Relaxed point defects in Cs3CaSn2Br9 (Pnma)

Each is one defect in a periodic cell, named by the atoms that it adds and removes. Nearby atoms may have rearranged, and its site needn't be the most stable one. Unless it was free, the lattice is the bulk crystal's, which may come from another functional.

One interstitial H atom (Br36Ca4Cs12HSn8, charge +1), loosely relaxed in r2SCAN+rVV10:
61
Lattice="9.6661 0 0 0 13.4003 0 0 0 16.5437" pbc="T T T"
Br 7.96 1.007 0.042
Br 1.687 12.234 0.045
Br 1.552 7.852 0.055
Br 7.991 10.168 0.109
Ca 6.374 3.317 1.001
Sn 6.502 7.622 0.996
Sn 6.325 12.401 1.082
Br 4.677 5.508 1.88
Br 4.369 9.797 1.873
Br 4.561 1.298 1.954
Cs 0.853 5.449 2.78
Cs 0.914 1.161 2.852
Cs 0.662 10.141 2.87
H 3.636 8.658 3.178
Br 7.757 3.306 3.438
Br 7.739 7.745 3.465
Br 7.68 12.405 3.484
Br 3.049 7.842 4.422
Br 2.941 12.243 4.805
Br 2.925 3.44 4.865
Cs 5.699 1.217 5.509
Cs 5.759 5.527 5.476
Cs 5.767 10.063 5.468
Br 9.528 1.152 6.388
Br 9.425 5.458 6.43
Br 9.315 10.141 6.553
Ca 1.565 3.358 7.309
Sn 1.662 12.398 7.251
Sn 1.517 7.814 7.376
Br 3.296 9.912 8.189
Br 3.285 1.199 8.291
Br 3.146 5.65 8.319
Br 6.55 7.795 8.29
Br 6.394 12.224 8.295
Br 6.396 3.497 8.404
Sn 8.074 1.021 9.323
Sn 8.116 5.556 9.332
Ca 8.115 10.097 9.255
Br 0.433 8.039 9.943
Br 0.404 3.226 10.041
Br 0.197 12.266 10.165
Cs 4.056 7.844 11.127
Cs 3.968 12.175 11.1
Cs 4.021 3.351 11.202
Br 6.777 1.05 11.745
Br 6.828 10.007 11.726
Br 6.823 5.587 11.779
Br 1.977 1.035 13.102
Br 1.911 5.616 13.078
Br 1.892 9.993 13.083
Cs 8.859 3.273 13.65
Cs 8.813 12.209 13.749
Cs 8.774 7.862 13.79
Br 5.002 7.82 14.696
Br 5.076 12.058 14.667
Br 5.217 3.403 14.809
Sn 3.309 1.017 15.51
Sn 3.188 5.603 15.519
Ca 3.228 9.988 15.527
Br 1.551 3.198 16.446
Br 8.103 5.446 16.524

One interstitial H atom (Br36Ca4Cs12HSn8, charge -1), relaxed in r2SCAN+rVV10:
61
Lattice="9.6661 0 0 0 13.4003 0 0 0 16.5437" pbc="T T T"
Br 8.039 5.57 0.018
Br 1.621 7.838 0.034
Br 1.602 12.256 0.028
Br 8.081 10.025 0.106
Ca 6.399 3.33 0.977
Sn 6.31 7.73 1.028
Sn 6.418 12.338 1.023
Br 4.438 10.109 1.734
Br 4.634 1.204 1.918
Br 4.614 5.412 1.892
Cs 0.89 1.165 2.867
Cs 0.882 5.584 2.893
Cs 0.841 9.974 2.959
Br 7.759 3.329 3.411
Br 7.564 7.782 3.427
Br 7.746 12.317 3.441
Br 3.298 7.753 4.64
Br 2.894 12.309 4.836
Br 2.936 3.315 4.856
H 0.369 7.826 4.94
Cs 5.736 1.154 5.508
Cs 5.691 10.147 5.467
Cs 5.758 5.425 5.578
Br 9.408 1.303 6.439
Br 9.379 5.23 6.431
Sn 1.235 7.747 6.525
Br 9.203 10.307 6.582
Sn 1.62 12.341 7.336
Ca 1.641 3.318 7.372
Br 6.516 7.891 8.248
Br 3.28 10.262 8.182
Br 3.309 5.395 8.307
Br 3.271 1.137 8.364
Br 6.518 12.347 8.387
Br 6.494 3.204 8.452
Ca 8.149 10.059 9.324
Sn 8.19 1.084 9.364
Sn 8.16 5.699 9.36
Br 0.427 3.444 10.125
Br 0.163 7.876 10.228
Br 0.299 12.091 10.262
Cs 3.839 7.867 10.874
Cs 3.972 12.247 11.131
Cs 4.037 3.366 11.187
Br 6.696 10.023 11.724
Br 6.788 1.095 11.796
Br 6.751 5.658 11.753
Br 1.923 1.099 13.12
Br 1.932 5.635 13.105
Br 1.9 10.029 13.129
Cs 8.833 3.38 13.677
Cs 8.752 7.879 13.764
Cs 8.768 12.208 13.75
Br 4.983 7.915 14.566
Br 5.032 12.178 14.656
Br 5.22 3.347 14.799
Sn 3.24 1.059 15.547
Sn 3.266 5.663 15.516
Ca 3.266 10.048 15.561
Br 8.066 1.145 16.523
Br 1.575 3.35 16.506

One interstitial H atom (Br36Ca4Cs12HSn8, atomic moments summing to 0.7 μB), loosely relaxed in r2SCAN+rVV10:
61
Lattice="9.6661 0 0 0 13.4003 0 0 0 16.5437" pbc="T T T"
Br 1.641 7.811 0.01
Br 8.105 9.992 0.077
Ca 6.399 3.328 0.978
Sn 6.413 7.742 1.034
Sn 6.403 12.351 0.971
Br 4.439 10.062 1.745
Br 4.639 1.187 1.895
Br 4.619 5.439 1.894
Cs 0.898 1.164 2.79
Cs 0.893 5.473 2.793
Cs 0.826 10.027 2.922
Br 7.767 3.315 3.428
Br 7.7 12.337 3.366
Br 7.745 7.766 3.475
Br 2.959 3.307 4.842
Br 2.929 7.67 4.801
Br 2.875 12.331 4.8
Cs 5.6 10.055 5.344
Cs 5.741 1.132 5.485
Cs 5.757 5.473 5.454
Br 9.501 1.213 6.371
Br 9.548 5.401 6.382
Br 8.993 10.752 6.417
H 0.298 8.608 6.614
Sn 1.658 7.614 7.199
Sn 1.579 12.414 7.25
Ca 1.631 3.29 7.321
Br 3.123 9.881 8.088
Br 6.523 7.831 8.174
Br 3.303 1.2 8.345
Br 6.445 3.379 8.354
Br 3.323 5.392 8.37
Br 6.267 12.245 8.367
Ca 8.098 10.088 9.175
Sn 8.036 1.011 9.304
Sn 8.132 5.608 9.277
Br 0.365 3.266 10.033
Br 0.292 7.965 9.995
Br 0.182 12.199 10.172
Cs 3.975 7.853 11.032
Cs 3.901 12.176 11.075
Cs 4.03 3.32 11.219
Br 6.775 10.009 11.649
Br 6.775 1.061 11.748
Br 6.801 5.616 11.701
Br 1.921 1.054 13.089
Br 1.952 5.622 13.068
Br 1.905 10.009 13.099
Cs 8.855 3.349 13.648
Cs 8.8 7.855 13.7
Cs 8.771 12.187 13.732
Br 5.074 7.924 14.632
Br 5.022 12.156 14.574
Br 5.246 3.322 14.783
Sn 3.266 1.023 15.5
Sn 3.288 5.644 15.5
Ca 3.278 10.032 15.548
Br 1.602 3.346 16.443
Br 8.073 1.144 16.514
Br 8.047 5.56 16.535
Br 1.615 12.237 16.541
